Relaxed point defects in WN4Na6 (P63mc)

Each is one defect in a periodic cell, named by the atoms that it adds and removes. Nearby atoms may have rearranged, and its site needn't be the most stable one. Unless it was free, the lattice is the bulk crystal's, which may come from another functional.

One N vacancy (N47Na72W12, net moment 1 μB), relaxed in r2SCAN:
131
Lattice="0 0 -12.1801 0 -13.542 0 -11.7277 6.771 0" pbc="T T T"
Na -4.107 -8.647 -12.036
Na -10.065 -5.842 -11.969
Na -5.517 -5.843 -11.983
Na -2.384 -5.662 -12.036
Na -7.792 -1.905 -11.969
Na -1.681 0.944 -11.959
Na -9.477 0.983 -11.959
Na -0.021 -1.903 -11.939
Na -6.181 0.97 -11.939
N -3.914 -11.228 -11.81
N -7.774 -4.54 -11.818
N -0.051 -4.538 -11.81
N -0.014 -10.857 -11.277
N -6.36 -8.161 -11.298
N -3.931 -3.953 -11.298
N -10.151 -1.33 -11.277
N -2.361 -1.304 -11.258
N -7.87 2.696 -11.258
N -5.476 -1.3 -11.249
N -9.431 5.392 -11.249
W -11.5 -2.388 -10.565
W -3.917 -2.194 -10.641
W -7.877 4.49 -10.641
Na -5.402 -10.407 -10.057
Na -7.776 -6.261 -10.066
Na -9.128 -3.758 -10.059
Na -6.284 -3.678 -10.066
Na -1.507 -3.66 -10.057
Na -3.92 0.596 -10.077
Na -10.294 3.097 -10.077
Na -2.411 -10.418 -10.038
Na -0.002 -6.245 -10.038
Na -5.534 -7.718 -8.984
Na -3.902 -4.891 -8.984
Na -0.003 -11.704 -8.875
Na -1.67 -0.953 -8.903
Na -9.412 -0.916 -8.875
Na -6.155 -0.948 -8.897
Na -7.828 1.923 -8.903
Na -10.075 5.805 -8.897
N -0.106 -8.967 -8.765
Na -2.319 -7.689 -8.848
N -3.912 -2.248 -8.766
N -7.828 4.512 -8.766
N -2.361 -12.176 -8.205
N -3.917 -9.498 -8.192
N -9.364 -5.414 -8.201
N -6.268 -5.409 -8.205
N -1.552 -5.401 -8.192
N -7.812 -2.725 -8.201
N -0.01 -2.717 -8.208
N -10.182 1.362 -8.205
N -5.47 1.367 -8.208
W -7.813 -4.517 -7.576
W -0.002 -4.504 -7.581
W -3.918 2.254 -7.581
Na -10.265 -3.101 -7.056
Na -6.343 -9.864 -7.033
Na -1.51 -9.882 -7.005
Na -7.8 -7.328 -7.034
Na -0.015 -7.294 -7.005
Na -5.372 -3.123 -7.034
Na -2.447 -3.117 -7.033
Na -3.914 -0.55 -7.027
Na -9.299 3.665 -7.027
Na -3.93 -8.682 -5.852
Na -10.064 -5.819 -5.863
Na -5.558 -5.819 -5.862
Na -2.265 -5.798 -5.852
Na -7.811 -1.917 -5.863
Na -0.008 -1.907 -5.867
Na -9.478 0.968 -5.86
Na -6.171 0.96 -5.867
Na -1.668 0.953 -5.86
N -7.813 -4.517 -5.706
N -11.726 2.266 -5.709
N -3.916 2.251 -5.709
N -0.004 -10.815 -5.179
N -6.276 -8.134 -5.16
N -1.554 -8.131 -5.172
N -3.912 -4.04 -5.16
N -10.182 -1.36 -5.179
N -5.465 -1.356 -5.172
N -2.361 -1.355 -5.169
N -7.826 2.722 -5.169
N -9.377 5.411 -5.172
W -0.005 -9.025 -4.554
W -3.914 -2.248 -4.548
W -7.829 4.513 -4.548
Na -2.442 -10.427 -3.982
Na -7.813 -6.225 -3.984
Na -0.01 -6.214 -3.982
Na -9.294 -3.662 -3.992
Na -6.334 -3.663 -3.984
Na -1.484 -3.647 -3.984
Na -3.923 0.554 -3.977
Na -10.26 3.12 -3.977
Na -5.402 3.109 -3.984
Na 0 -11.646 -2.848
Na -10.074 -7.722 -2.822
Na -5.57 -7.724 -2.813
Na -2.289 -7.706 -2.83
Na -3.914 -4.856 -2.813
Na -6.168 -0.956 -2.822
Na -9.46 -0.948 -2.848
Na -1.663 -0.937 -2.828
Na -7.838 1.909 -2.828
N -0.006 -9.025 -2.679
N -3.918 -2.235 -2.676
N -7.842 4.511 -2.676
N -3.923 -9.507 -2.164
N -6.279 -5.403 -2.16
N -1.547 -5.391 -2.164
N -2.364 -12.172 -2.117
N -9.376 -5.405 -2.122
N -7.826 -2.72 -2.122
N -0.006 -2.711 -2.111
N -10.187 1.362 -2.117
N -5.474 1.361 -2.111
W -3.922 -11.276 -1.505
W -7.813 -4.517 -1.511
W -0.014 -4.508 -1.505
Na -1.465 -9.922 -0.971
Na -10.239 -3.117 -0.999
Na -11.686 -0.541 -0.971
Na -7.825 -7.323 -0.931
Na -5.389 -3.104 -0.931
Na -2.425 -3.028 -0.946
Na -3.943 -0.53 -0.948
Na -6.408 3.614 -0.946
Na -9.331 3.679 -0.948
